Relaxed structures from a DFT study of interstitial N at the coincidence interface of B20 CoSi(001) with Ti-terminated TiN(111)

They can include metastable forms and reference structures, such as a clean host or a free molecule. Learned potentials proposed many of the starting structures, and made any amorphous part.

A periodic cell (Co72N46Si72Ti60), relaxed in r2SCAN with the first 54 atoms held:
250
Lattice="8.7644 0 0 -4.3822 13.1466 0 -0.7296 0.1152 23.0593" pbc="T T T"
N 1.45 0.997 18.618
N 7.294 0.954 18.637
N 2.917 3.534 18.581
N 0.014 3.611 18.566
N 5.823 3.569 18.634
N -1.472 6.168 18.585
N 1.44 6.208 18.599
N 4.365 6.162 18.616
N 4.38 0.949 18.683
N -2.945 8.817 18.679
N -0.006 8.824 18.674
N 2.901 8.774 18.662
N -1.475 11.44 18.699
N -4.361 11.509 18.673
N 1.457 11.472 18.734
Ti 2.895 5.268 19.647
Ti -1.435 2.768 19.661
Ti -1.472 7.897 19.737
Ti 2.973 10.552 19.706
Ti 0.004 0.122 19.779
Ti 2.877 0.099 19.753
Ti 4.371 2.693 19.843
Ti 1.453 2.789 19.82
Ti 5.835 5.296 19.815
Ti -0.015 5.352 19.8
Ti 4.337 7.865 19.83
Ti -2.953 10.542 19.849
Ti 1.444 7.903 19.906
Ti -0.01 10.596 19.942
Ti 1.472 13.241 19.915
Co -0.924 4.048 21.729
Co 3.558 4.154 21.725
Si 2.731 1.835 21.796
Si -1.687 6.347 21.818
Si 2.69 6.474 21.803
Si 6.923 1.785 21.872
Co -0.784 8.612 21.863
Co 3.519 8.699 21.856
Co -0.718 12.825 21.891
Co 3.406 12.785 21.879
Si -1.666 10.73 22
Si 2.469 10.727 22.034
Si 1.313 4.169 22.196
Si -3.056 12.839 22.184
Si 5.69 4.057 22.405
Si -3.041 8.518 22.393
Co 0.435 1.923 22.494
Co 0.453 6.366 22.608
Co 4.849 6.366 22.59
Si 1.326 8.508 22.609
Co 4.795 1.92 22.721
Co -3.926 10.729 22.677
Si 1.307 12.811 22.71
Co 0.402 10.696 22.89
Co -1.027 5.263 0.844
Co 3.337 5.269 0.803
Co 3.314 0.848 0.854
Co 7.765 0.887 0.942
Si -0.125 3.114 0.876
Si 4.195 3.135 0.886
Si -0.153 7.507 0.945
Si 4.254 7.527 0.929
Co -1.057 9.624 0.973
Co 3.356 9.66 1.013
Si -0.189 11.898 1.049
Si 4.26 11.881 1.02
Si 1.216 0.934 1.692
Si 1.22 5.302 1.669
Si 5.594 5.31 1.664
Si 5.581 0.943 1.777
Co 2.085 3.064 1.759
Co 6.486 3.074 1.777
Co -2.296 7.456 1.801
Co 2.099 7.451 1.808
Si -3.171 9.703 1.768
Si 1.213 9.687 1.862
Co -2.303 11.845 1.868
Co 2.097 11.849 1.902
Co -0.101 4.002 3.033
Co 4.273 4.005 3.026
Si 3.389 1.77 3.114
Si 7.793 1.776 3.135
Si -0.975 6.132 3.091
Si 3.412 6.136 3.086
Co -0.115 8.366 3.106
Co 4.279 8.381 3.099
Co -0.115 12.786 3.134
Co 4.286 12.789 3.128
Si -0.985 10.53 3.185
Si 3.419 10.542 3.2
Si 2.033 3.959 3.895
Si 6.419 3.961 3.901
Si -2.34 8.342 3.948
Co 1.167 1.82 3.993
Co 5.54 1.82 3.993
Co 1.162 6.198 3.959
Co 5.542 6.195 3.954
Si 2.045 8.339 3.961
Co -3.215 10.59 4.041
Co 1.159 10.592 4.049
Si -2.354 12.735 3.984
Si 2.034 12.736 4.002
Co -1.021 5.284 5.231
Co 3.351 5.285 5.224
Co 3.349 0.912 5.288
Co 7.747 0.914 5.294
Si -0.156 3.146 5.296
Si 4.22 3.143 5.281
Si -0.146 7.528 5.32
Si 4.24 7.535 5.308
Co -1.025 9.677 5.311
Co 3.358 9.678 5.314
Si -0.156 11.918 5.376
Si 4.238 11.923 5.379
Si 1.209 5.343 6.089
Si 5.612 5.331 6.074
Si 1.207 0.966 6.167
Si 5.603 0.962 6.152
Co 2.081 3.092 6.151
Co 6.478 3.091 6.151
Co -2.285 7.486 6.156
Co 2.081 7.505 6.173
Si -3.151 9.736 6.174
Si 1.22 9.745 6.182
Co -2.293 11.88 6.247
Co 2.095 11.88 6.244
Co -0.105 4.034 7.412
Co 4.296 4.024 7.384
Si 3.41 6.179 7.417
Si 3.398 1.79 7.52
Si -0.97 6.167 7.504
Co -0.086 8.413 7.466
Co 4.292 8.416 7.457
Co -4.48 12.82 7.531
Co -0.079 12.805 7.503
Si 7.799 1.812 7.582
Si -0.953 10.567 7.59
Si 3.421 10.576 7.577
Si 2.005 3.973 8.242
Si 6.459 3.995 8.272
Co 1.141 6.248 8.309
Co 5.567 6.206 8.257
Si -2.296 8.339 8.3
Si 2.054 8.365 8.334
Co 5.579 1.849 8.353
Co 1.136 1.884 8.437
Co -3.205 10.604 8.42
Co 1.181 10.616 8.438
Si -2.346 12.75 8.388
Si 2.064 12.77 8.403
Co 3.327 5.279 9.455
Co 3.363 0.919 9.648
Si 4.235 3.174 9.668
Co -1.007 5.274 9.681
Si 4.245 7.455 9.669
Co -0.939 9.611 9.72
Co 3.365 9.693 9.719
Co 7.744 0.963 9.816
Si 4.252 11.964 9.922
Si -0.109 7.458 9.96
Si -0.127 11.929 9.973
Si -0.13 3.162 10.196
Si 5.392 5.286 10.32
Si 1.264 5.27 10.352
Si -3.052 9.537 10.409
Si 5.505 1.066 10.499
Co 2.196 3.164 10.475
Co 6.335 3.228 10.481
Co -2.355 7.346 10.469
Co 2.165 7.367 10.458
Si 1.236 9.613 10.528
Si 1.285 0.994 10.557
Co -2.282 11.838 10.589
Co 2.038 11.949 10.616
N 4.314 9.694 11.449
Ti 2.911 5.314 12.418
Ti 4.384 2.663 12.452
Ti -0.035 5.331 12.507
Ti 4.355 7.978 12.486
Ti -0.024 10.609 12.539
Ti -4.411 13.138 12.515
Ti -1.491 13.205 12.516
Ti 7.297 2.635 12.572
Ti 1.415 2.663 12.609
Ti -1.489 8.011 12.561
Ti 1.436 8.008 12.621
Ti 2.938 10.556 12.555
Ti 5.896 5.343 12.656
Ti -3.007 10.633 12.689
Ti 1.478 13.146 12.697
N 4.378 4.436 13.627
N -0.02 1.768 13.736
N 2.917 1.81 13.675
N 5.828 1.808 13.731
N -1.446 4.391 13.691
N 1.446 4.465 13.664
N -0.022 7.073 13.682
N 2.903 7.081 13.689
N 5.831 7.12 13.716
N -1.494 9.739 13.724
N -0.026 12.338 13.722
N 1.441 9.74 13.778
N 2.921 12.307 13.796
N -2.937 12.365 13.762
N 4.355 9.705 13.891
Ti 1.452 0.935 14.928
Ti 4.358 0.943 14.94
Ti 5.821 3.549 14.89
Ti -0.025 3.584 14.927
Ti 2.932 3.579 14.856
Ti -1.467 6.189 14.909
Ti 1.454 6.187 14.867
Ti 4.355 6.195 14.879
Ti -0.036 8.829 14.935
Ti -1.455 11.457 14.947
Ti 7.306 0.931 14.955
Ti -2.918 8.82 14.967
Ti 2.898 8.821 14.968
Ti 1.435 11.433 14.958
Ti 4.354 11.478 15.003
N -0.007 5.333 16.15
N 2.914 5.326 16.128
N 5.825 5.326 16.148
N 1.464 2.701 16.153
N 4.37 2.693 16.151
N 7.287 2.696 16.159
N 4.366 7.944 16.182
N -1.475 7.951 16.192
N 1.437 7.957 16.19
N -2.925 10.582 16.226
N -0.018 10.577 16.223
N 2.899 10.575 16.226
N -4.39 13.218 16.207
N -1.461 13.202 16.197
N 1.439 13.205 16.214
Ti 0.007 1.819 17.405
Ti 2.914 1.828 17.418
Ti 5.824 1.813 17.423
Ti 1.443 4.439 17.356
Ti 4.39 4.438 17.401
Ti -1.482 4.464 17.405
Ti -0.005 7.078 17.415
Ti 2.904 7.084 17.425
Ti 5.817 7.072 17.429
Ti -2.931 12.326 17.432
Ti -1.465 9.724 17.49
Ti 1.432 9.719 17.49
Ti 4.372 9.705 17.471
Ti 0.004 12.329 17.506
Ti 2.901 12.353 17.473

A periodic cell (Co72N46Si72Ti60), relaxed in r2SCAN with the first 54 atoms held:
250
Lattice="8.7644 0 0 -4.3822 13.1466 0 -0.7296 0.1152 23.0593" pbc="T T T"
N 1.45 0.997 18.618
N 7.294 0.954 18.637
N 2.917 3.534 18.581
N 0.014 3.611 18.566
N 5.823 3.569 18.634
N -1.472 6.168 18.585
N 1.44 6.208 18.599
N 4.365 6.162 18.616
N 4.38 0.949 18.683
N -2.945 8.817 18.679
N -0.006 8.824 18.674
N 2.901 8.774 18.662
N -1.475 11.44 18.699
N -4.361 11.509 18.673
N 1.457 11.472 18.734
Ti 2.895 5.268 19.647
Ti -1.435 2.768 19.661
Ti -1.472 7.897 19.737
Ti 2.973 10.552 19.706
Ti 0.004 0.122 19.779
Ti 2.877 0.099 19.753
Ti 4.371 2.693 19.843
Ti 1.453 2.789 19.82
Ti 5.835 5.296 19.815
Ti -0.015 5.352 19.8
Ti 4.337 7.865 19.83
Ti -2.953 10.542 19.849
Ti 1.444 7.903 19.906
Ti -0.01 10.596 19.942
Ti 1.472 13.241 19.915
Co -0.924 4.048 21.729
Co 3.558 4.154 21.725
Si 2.731 1.835 21.796
Si -1.687 6.347 21.818
Si 2.69 6.474 21.803
Si 6.923 1.785 21.872
Co -0.784 8.612 21.863
Co 3.519 8.699 21.856
Co -0.718 12.825 21.891
Co 3.406 12.785 21.879
Si -1.666 10.73 22
Si 2.469 10.727 22.034
Si 1.313 4.169 22.196
Si -3.056 12.839 22.184
Si 5.69 4.057 22.405
Si -3.041 8.518 22.393
Co 0.435 1.923 22.494
Co 0.453 6.366 22.608
Co 4.849 6.366 22.59
Si 1.326 8.508 22.609
Co 4.795 1.92 22.721
Co -3.926 10.729 22.677
Si 1.307 12.811 22.71
Co 0.402 10.696 22.89
Co -1.054 5.251 0.846
Co 3.311 5.256 0.804
Co 3.289 0.834 0.851
Co 7.739 0.877 0.945
Si -0.154 3.098 0.876
Si 4.166 3.119 0.884
Si -0.18 7.49 0.945
Si 4.226 7.509 0.932
Co -1.082 9.611 0.972
Co 3.329 9.646 1.015
Si -0.216 11.879 1.048
Si 4.231 11.862 1.021
Si 1.183 0.907 1.695
Si 1.184 5.279 1.671
Si 5.559 5.287 1.667
Si 5.545 0.918 1.777
Co 2.05 3.041 1.754
Co 6.451 3.052 1.778
Co -2.328 7.433 1.802
Co 2.065 7.428 1.807
Si -3.205 9.676 1.77
Si 1.175 9.66 1.862
Co -2.335 11.819 1.866
Co 2.063 11.823 1.902
Co -0.157 3.974 3.036
Co 4.219 3.976 3.025
Si 3.334 1.734 3.113
Si 7.738 1.743 3.139
Si -1.031 6.099 3.101
Si 3.357 6.105 3.093
Co -0.169 8.336 3.11
Co 4.227 8.349 3.102
Co -0.167 12.752 3.135
Co 4.232 12.755 3.131
Si -1.039 10.493 3.192
Si 3.364 10.503 3.208
Si 1.969 3.917 3.894
Si 6.356 3.922 3.904
Co 1.107 1.778 3.997
Co 5.479 1.778 3.995
Co 1.099 6.158 3.97
Co 5.483 6.158 3.963
Si -2.402 8.3 3.954
Si 1.984 8.296 3.964
Co -3.272 10.543 4.048
Si -2.416 12.685 3.984
Si 1.972 12.686 4.002
Co 1.1 10.544 4.057
Co -1.099 5.234 5.248
Co 3.27 5.237 5.226
Co 3.274 0.857 5.281
Co 7.67 0.86 5.287
Si -0.235 3.095 5.303
Si 4.141 3.094 5.272
Si -0.228 7.479 5.328
Si 4.159 7.484 5.318
Co -1.107 9.624 5.321
Co 3.282 9.625 5.323
Si -0.234 11.855 5.376
Si 4.157 11.859 5.379
Si 5.517 0.89 6.142
Co 1.992 3.034 6.144
Si 1.121 5.278 6.099
Si 5.517 5.282 6.08
Si 1.122 0.893 6.159
Co 6.393 3.033 6.152
Co -2.381 7.442 6.176
Co 1.997 7.447 6.17
Si -3.241 9.676 6.192
Si 1.139 9.678 6.193
Co -2.377 11.804 6.247
Co 2.016 11.808 6.247
Co 4.176 3.962 7.377
Si 3.298 6.119 7.436
Si 3.303 1.709 7.487
Co -0.211 3.947 7.457
Si -1.08 6.116 7.485
Co -0.192 8.354 7.479
Co 4.197 8.357 7.477
Co -0.165 12.725 7.496
Co 4.188 12.736 7.516
Si 7.681 1.692 7.556
Si -1.065 10.492 7.615
Si 3.324 10.499 7.626
Si 1.922 3.877 8.245
Co 5.471 1.752 8.341
Si 6.306 3.928 8.26
Co 1.041 6.171 8.297
Co 5.42 6.157 8.276
Si 1.95 8.285 8.346
Co 1.023 1.785 8.434
Si -2.419 8.274 8.358
Co 1.081 10.524 8.443
Si -2.473 12.65 8.383
Si 1.981 12.676 8.416
Co -3.323 10.528 8.489
Co 3.201 5.212 9.487
Co 3.239 0.82 9.585
Si 4.116 3.096 9.621
Co -1.179 5.261 9.577
Si -0.431 3.054 9.804
Si 4.135 7.392 9.766
Co 3.277 9.53 9.758
Co -1.092 9.551 9.758
Co 7.645 0.831 9.884
Si -0.232 7.404 9.902
Si -0.241 11.833 9.922
Si 4.15 11.736 10.169
Si 1.109 5.185 10.317
Si 5.277 5.181 10.341
Si 1.21 0.893 10.55
Si 5.325 0.932 10.47
Co 2.152 3.036 10.477
Co 6.17 3.083 10.47
Co -2.426 7.228 10.496
Co 2.002 7.268 10.503
Si 1.137 9.545 10.545
Si -3.249 9.447 10.55
Co -2.364 11.765 10.621
Co 1.904 11.84 10.61
N 0.415 3.634 11.294
Ti 4.432 2.691 12.448
Ti 2.972 5.358 12.422
Ti 2.947 0.096 12.488
Ti 7.409 2.729 12.52
Ti -0.003 5.369 12.545
Ti 4.381 8.031 12.476
Ti -1.49 8.056 12.522
Ti 5.911 5.391 12.647
Ti 1.468 8.034 12.64
Ti 0.001 10.645 12.555
Ti 2.917 10.576 12.553
Ti -4.367 13.141 12.56
Ti 1.474 2.664 12.703
Ti -2.928 10.659 12.701
Ti 1.527 13.183 12.678
N 4.411 4.458 13.637
N 2.989 1.812 13.704
N 5.881 1.844 13.695
N -1.422 4.43 13.693
N 1.504 4.5 13.689
N -0.004 7.138 13.691
N 2.933 7.107 13.692
N 5.844 7.16 13.706
N -1.462 9.763 13.734
N 0.012 12.376 13.714
N 0.01 1.796 13.751
N 4.372 9.727 13.763
N 1.464 9.772 13.775
N 2.948 12.32 13.782
N -2.899 12.389 13.776
Ti 1.483 0.943 14.946
Ti 4.387 0.959 14.937
Ti 0.006 3.605 14.94
Ti 2.975 3.601 14.89
Ti 5.862 3.573 14.874
Ti -1.444 6.228 14.902
Ti 1.475 6.216 14.879
Ti 4.377 6.209 14.877
Ti -2.92 8.849 14.944
Ti 2.929 8.843 14.947
Ti -0.014 8.863 14.94
Ti 7.34 0.96 14.953
Ti -1.426 11.489 14.959
Ti 1.46 11.468 14.96
Ti 4.37 11.482 14.99
N 2.931 5.343 16.133
N 5.841 5.343 16.146
N 1.484 2.712 16.164
N 4.4 2.707 16.151
N 7.304 2.708 16.159
N 0.004 5.356 16.152
N -1.466 7.969 16.184
N 1.454 7.976 16.189
N 4.38 7.965 16.177
N -2.914 10.593 16.22
N -0.001 10.594 16.226
N 2.918 10.583 16.216
N -4.376 13.222 16.204
N -1.435 13.217 16.203
N 1.461 13.216 16.213
Ti 0.015 1.829 17.409
Ti 2.925 1.831 17.421
Ti 5.831 1.817 17.417
Ti 1.449 4.447 17.359
Ti 4.399 4.445 17.4
Ti -1.476 4.472 17.401
Ti 0.003 7.087 17.418
Ti 2.912 7.091 17.418
Ti 5.823 7.081 17.425
Ti -2.927 12.329 17.427
Ti -1.462 9.725 17.485
Ti 1.44 9.722 17.483
Ti 4.379 9.711 17.47
Ti 0.012 12.33 17.507
Ti 2.912 12.358 17.473

A periodic cell (Co72N46Si72Ti60), relaxed in r2SCAN with the first 54 atoms held:
250
Lattice="8.7644 0 0 -4.3822 13.1466 0 -0.7296 0.1152 23.0593" pbc="T T T"
N 1.45 0.997 18.618
N 7.294 0.954 18.637
N 2.917 3.534 18.581
N 0.014 3.611 18.566
N 5.823 3.569 18.634
N -1.472 6.168 18.585
N 1.44 6.208 18.599
N 4.365 6.162 18.616
N 4.38 0.949 18.683
N -2.945 8.817 18.679
N -0.006 8.824 18.674
N 2.901 8.774 18.662
N -1.475 11.44 18.699
N -4.361 11.509 18.673
N 1.457 11.472 18.734
Ti 2.895 5.268 19.647
Ti -1.435 2.768 19.661
Ti -1.472 7.897 19.737
Ti 2.973 10.552 19.706
Ti 0.004 0.122 19.779
Ti 2.877 0.099 19.753
Ti 4.371 2.693 19.843
Ti 1.453 2.789 19.82
Ti 5.835 5.296 19.815
Ti -0.015 5.352 19.8
Ti 4.337 7.865 19.83
Ti -2.953 10.542 19.849
Ti 1.444 7.903 19.906
Ti -0.01 10.596 19.942
Ti 1.472 13.241 19.915
Co -0.924 4.048 21.729
Co 3.558 4.154 21.725
Si 2.731 1.835 21.796
Si -1.687 6.347 21.818
Si 2.69 6.474 21.803
Si 6.923 1.785 21.872
Co -0.784 8.612 21.863
Co 3.519 8.699 21.856
Co -0.718 12.825 21.891
Co 3.406 12.785 21.879
Si -1.666 10.73 22
Si 2.469 10.727 22.034
Si 1.313 4.169 22.196
Si -3.056 12.839 22.184
Si 5.69 4.057 22.405
Si -3.041 8.518 22.393
Co 0.435 1.923 22.494
Co 0.453 6.366 22.608
Co 4.849 6.366 22.59
Si 1.326 8.508 22.609
Co 4.795 1.92 22.721
Co -3.926 10.729 22.677
Si 1.307 12.811 22.71
Co 0.402 10.696 22.89
Co 3.317 0.82 0.846
Co -1.022 5.238 0.84
Co 3.34 5.247 0.798
Co 7.773 0.862 0.936
Si -0.123 3.089 0.871
Si 4.194 3.113 0.882
Si -0.151 7.48 0.945
Si 4.255 7.5 0.93
Co -1.052 9.595 0.969
Co 3.36 9.633 1.009
Si -0.191 11.869 1.048
Si 4.26 11.851 1.016
Si 1.218 0.885 1.684
Co 2.09 3.019 1.749
Si 1.223 5.262 1.663
Si 5.597 5.271 1.659
Si 5.582 0.896 1.767
Co 6.494 3.031 1.77
Co -2.289 7.411 1.802
Co 2.104 7.407 1.805
Si -3.169 9.654 1.764
Si 1.214 9.638 1.855
Co -2.297 11.79 1.864
Co 2.104 11.796 1.895
Co -0.091 3.944 3.027
Co 4.281 3.947 3.019
Si 3.393 1.702 3.096
Si 7.799 1.711 3.123
Si -0.967 6.074 3.091
Si 3.419 6.079 3.084
Co -0.105 8.304 3.112
Co 4.288 8.317 3.103
Co -0.106 12.713 3.133
Co 4.294 12.717 3.124
Si -0.982 10.458 3.188
Si 3.421 10.469 3.203
Si 2.041 3.883 3.886
Si 6.428 3.888 3.89
Co 1.178 1.734 3.976
Co 5.547 1.733 3.973
Co 1.174 6.121 3.962
Co 5.554 6.12 3.953
Si -2.335 8.26 3.956
Si 2.053 8.255 3.966
Co -3.206 10.494 4.045
Si -2.353 12.638 3.978
Si 2.041 12.638 3.993
Co 1.167 10.493 4.053
Si 4.228 3.047 5.247
Co -1.003 5.195 5.227
Co 3.365 5.196 5.214
Co 3.355 0.803 5.254
Co 7.76 0.809 5.261
Si -0.14 3.049 5.27
Si -0.135 7.431 5.329
Si 4.252 7.435 5.323
Co -1.02 9.566 5.316
Co 3.372 9.566 5.317
Si -0.157 11.797 5.363
Si 4.24 11.806 5.368
Si 1.21 0.84 6.136
Si 5.61 0.817 6.099
Co 2.095 2.977 6.126
Co 6.498 2.964 6.103
Si 1.233 5.237 6.088
Si 5.626 5.23 6.059
Co -2.276 7.38 6.181
Co 2.102 7.385 6.185
Si -3.15 9.612 6.192
Si 1.231 9.611 6.189
Co -2.287 11.736 6.24
Co 2.107 11.732 6.223
Co 4.305 3.902 7.339
Co -0.063 3.894 7.39
Si 3.43 6.055 7.448
Si 3.396 1.63 7.451
Si -0.927 6.049 7.493
Co -0.072 8.278 7.489
Co 4.317 8.287 7.494
Co -0.072 12.645 7.474
Co 4.301 12.667 7.491
Si 7.815 1.653 7.552
Si -0.965 10.414 7.615
Si 3.435 10.426 7.622
Co 5.586 1.63 8.25
Si 2.044 3.842 8.234
Si 6.481 3.837 8.176
Co 1.195 6.093 8.334
Co 5.585 6.08 8.26
Co 1.158 1.726 8.389
Si -2.294 8.191 8.37
Si 2.068 8.215 8.366
Co 1.193 10.446 8.439
Si -2.377 12.574 8.375
Si 2.095 12.585 8.368
Co -3.217 10.446 8.5
Si 4.249 2.976 9.489
Co 3.421 5.116 9.511
Co 3.346 0.738 9.562
Co -0.931 5.071 9.58
Co 7.798 0.715 9.782
Si 4.284 7.291 9.806
Co -0.974 9.439 9.763
Co 3.408 9.448 9.775
Si -0.144 11.747 9.892
Si -0.086 7.285 10.009
Si -0.065 2.954 10.101
Co 6.419 2.841 10.227
Si 5.561 5.057 10.242
Si 4.26 11.648 10.208
Si 5.455 0.787 10.382
Co 2.28 2.965 10.439
Si 1.297 5.051 10.381
Si 1.305 0.851 10.524
Co -2.283 7.079 10.55
Co 2.149 7.212 10.535
Si 1.254 9.509 10.544
Si -3.108 9.36 10.571
Co -2.251 11.69 10.613
Co 2 11.796 10.596
N 5.824 3.862 11.587
Ti 4.414 2.686 12.384
Ti 2.909 0.116 12.503
Ti 2.866 5.378 12.488
Ti -0.016 5.477 12.517
Ti 4.365 8.022 12.479
Ti -0.007 10.639 12.53
Ti -4.397 13.16 12.525
Ti 1.399 2.719 12.582
Ti 7.279 2.811 12.6
Ti 1.446 8.042 12.647
Ti -1.51 8.08 12.554
Ti 2.903 10.591 12.574
Ti 5.842 5.421 12.716
Ti -2.955 10.672 12.694
Ti 1.486 13.197 12.692
N -0.028 1.82 13.705
N 2.892 1.858 13.674
N 5.827 1.869 13.706
N 1.432 4.503 13.682
N 4.338 4.491 13.715
N 2.912 7.135 13.719
N -0.033 7.164 13.722
N -1.48 9.793 13.743
N -0.018 12.382 13.705
N -1.46 4.519 13.751
N 5.823 7.207 13.756
N 4.356 9.742 13.764
N 1.445 9.783 13.783
N 2.928 12.337 13.777
N -2.932 12.413 13.756
Ti 1.437 0.976 14.925
Ti 4.359 0.986 14.933
Ti 7.304 0.98 14.935
Ti -0.019 3.628 14.93
Ti 2.905 3.61 14.872
Ti 5.808 3.591 14.94
Ti 1.448 6.231 14.89
Ti -1.463 6.263 14.941
Ti 4.342 6.274 14.93
Ti -1.446 11.513 14.95
Ti -2.94 8.886 14.959
Ti -0.024 8.889 14.954
Ti 2.909 8.865 14.954
Ti 1.433 11.487 14.961
Ti 4.353 11.517 14.992
N 2.908 5.349 16.14
N -0.013 0.09 16.199
N 2.919 0.087 16.192
N 5.821 0.085 16.206
N 1.456 2.723 16.155
N 4.36 2.712 16.157
N 7.286 2.721 16.163
N -0.012 5.367 16.161
N 5.821 5.363 16.167
N -1.477 7.993 16.199
N 1.44 7.989 16.198
N 4.365 7.987 16.193
N -2.927 10.617 16.223
N -0.015 10.61 16.227
N 2.904 10.599 16.216
Ti 0.003 1.831 17.397
Ti 2.915 1.835 17.413
Ti 5.822 1.82 17.421
Ti 4.389 4.447 17.405
Ti -1.484 4.477 17.41
Ti 1.436 4.454 17.362
Ti -0.003 7.098 17.428
Ti 2.9 7.1 17.426
Ti 5.816 7.085 17.435
Ti -2.934 12.336 17.431
Ti -1.468 9.734 17.486
Ti 1.434 9.731 17.489
Ti 4.372 9.716 17.468
Ti 0.003 12.336 17.504
Ti 2.905 12.365 17.468
